Relaxed crystal structures

La47Ni15ZnC (P1), no spin, relaxed in r2SCAN:
{"group": "P1", "cell": {"a": 12.569, "b": 12.345, "c": 13.123, "alpha": 90.53, "beta": 90.35, "gamma": 110.66}, "sites": [["C", "1a", 0.1325, 0.1956, 0.4728], ["Ni", "1a", 0.6886, 0.6907, 0.4616], ["Ni", "1a", 0.2044, 0.197, 0.9828], ["Ni", "1a", 0.6924, 0.6892, 0.9611], ["Ni", "1a", 0.4331, 0.4212, 0.2767], ["Ni", "1a", 0.9436, 0.9418, 0.2884], ["Ni", "1a", 0.438, 0.4397, 0.7884], ["Ni", "1a", 0.9363, 0.9399, 0.7886], ["Ni", "1a", 0.8132, 0.3139, 0.2126], ["Ni", "1a", 0.3094, 0.8116, 0.2162], ["Ni", "1a", 0.811, 0.3114, 0.7197], ["Ni", "1a", 0.3143, 0.8063, 0.7138], ["Ni", "1a", 0.0647, 0.5604, 0.032], ["Ni", "1a", 0.5517, 0.0659, 0.0397], ["Ni", "1a", 0.059, 0.5603, 0.5351], ["Ni", "1a", 0.5618, 0.0599, 0.5347], ["La", "1a", 0.0355, 0.0336, 0.079], ["La", "1a", 0.4934, 0.498, 0.0805], ["La", "1a", 0.0054, 0.0089, 0.5707], ["La", "1a", 0.5138, 0.5089, 0.5728], ["Zn", "1a", 0.277, 0.2795, 0.1619], ["La", "1a", 0.762, 0.7646, 0.1703], ["La", "1a", 0.2531, 0.2486, 0.6435], ["La", "1a", 0.7626, 0.7613, 0.6792], ["La", "1a", 0.9754, 0.4792, 0.3238], ["La", "1a", 0.4734, 0.9759, 0.3245], ["La", "1a", 0.9818, 0.4774, 0.8204], ["La", "1a", 0.4834, 0.9814, 0.8261], ["La", "1a", 0.2273, 0.7288, 0.4258], ["La", "1a", 0.7252, 0.2289, 0.4277], ["La", "1a", 0.2308, 0.73, 0.9276], ["La", "1a", 0.7291, 0.2319, 0.9297], ["La", "1a", -0.0274, 0.1685, 0.3367], ["La", "1a", 0.1766, 0.0462, 0.351], ["La", "1a", 0.4875, 0.6653, 0.3347], ["La", "1a", 0.6793, 0.4978, 0.3348], ["La", "1a", 0.989, 0.1698, 0.8371], ["La", "1a", 0.172, 0.9924, 0.8333], ["La", "1a", 0.4907, 0.6704, 0.8423], ["La", "1a", 0.6744, 0.4934, 0.8455], ["La", "1a", 0.2364, 0.3915, 0.3899], ["La", "1a", 0.4397, 0.2471, 0.4083], ["La", "1a", 0.7368, 0.9168, 0.4081], ["La", "1a", 0.9277, 0.7455, 0.4048], ["La", "1a", 0.2398, 0.4148, 0.9042], ["La", "1a", 0.4197, 0.2424, 0.9046], ["La", "1a", 0.7415, 0.9211, 0.917], ["La", "1a", 0.9283, 0.7456, 0.9101], ["La", "1a", 0.255, 0.5799, 0.1644], ["La", "1a", 0.5774, 0.2642, 0.1669], ["La", "1a", 0.7585, 0.0821, 0.1598], ["La", "1a", 0.0791, 0.7698, 0.1667], ["La", "1a", 0.2627, 0.5713, 0.6531], ["La", "1a", 0.5796, 0.2629, 0.665], ["La", "1a", 0.7586, 0.0778, 0.6642], ["La", "1a", 0.0817, 0.7584, 0.6626], ["La", "1a", 0.0307, 0.3289, 0.0947], ["La", "1a", 0.3243, 0.0287, 0.0984], ["La", "1a", 0.5033, 0.83, 0.0884], ["La", "1a", 0.8328, 0.5118, 0.0874], ["La", "1a", 0.015, 0.3191, 0.5786], ["La", "1a", 0.3373, -0.0005, 0.5905], ["La", "1a", 0.5144, 0.8231, 0.5873], ["La", "1a", 0.8314, 0.5108, 0.5895]]}

La47Ni15ZnC (Cm), relaxed in r2SCAN:
{"group": "Cm", "cell": {"a": 14.25, "b": 20.706, "c": 13.066, "beta": 90.51}, "sites": [["C", "2a", 0.212, 0, 0.4009], ["Ni", "2a", 0.6908, 0, 0.4634], ["Ni", "2a", 0.1858, 0, 0.9721], ["Ni", "2a", 0.6884, 0, 0.9648], ["Ni", "2a", 0.4442, 0, 0.2751], ["Ni", "2a", 0.9427, 0, 0.2738], ["Ni", "2a", 0.4384, 0, 0.793], ["Ni", "2a", 0.9384, 0, 0.7849], ["Ni", "4b", 0.061, 0.25, 0.2132], ["Ni", "4b", 0.06, 0.2503, 0.7143], ["Ni", "4b", 0.3108, 0.2509, 0.038], ["Ni", "4b", 0.3127, 0.2549, 0.5323], ["La", "2a", 0.0237, 0, 0.0679], ["La", "2a", 0.5135, 0, 0.0684], ["Zn", "2a", 0.9978, 0, 0.6017], ["La", "2a", 0.5101, 0, 0.5819], ["La", "2a", 0.2617, 0, 0.193], ["La", "2a", 0.7736, 0, 0.1765], ["La", "2a", 0.2291, 0, 0.6088], ["La", "2a", 0.776, 0, 0.6774], ["La", "4b", 0.2278, 0.2485, 0.3244], ["La", "4b", 0.2305, 0.252, 0.8273], ["La", "4b", 0.4791, 0.2471, 0.4248], ["La", "4b", 0.4792, 0.2496, 0.9235], ["La", "4b", 0.0834, 0.0819, 0.369], ["La", "4b", 0.5841, 0.0888, 0.3363], ["La", "4b", 0.0758, 0.088, 0.8278], ["La", "4b", 0.5822, 0.0903, 0.8395], ["La", "4b", 0.3367, 0.0891, 0.4124], ["La", "4b", 0.8342, 0.0853, 0.4185], ["La", "4b", 0.3242, 0.0859, 0.8947], ["La", "4b", 0.8304, 0.091, 0.9155], ["La", "4b", 0.4206, 0.1599, 0.1575], ["La", "4b", 0.9224, 0.1585, 0.1658], ["La", "4b", 0.4157, 0.1613, 0.6629], ["La", "4b", 0.9232, 0.1516, 0.6544], ["La", "4b", 0.1711, 0.1576, 0.0894], ["La", "4b", 0.6708, 0.1602, 0.0886], ["La", "4b", 0.1696, 0.173, 0.59], ["La", "4b", 0.668, 0.1544, 0.5883]]}
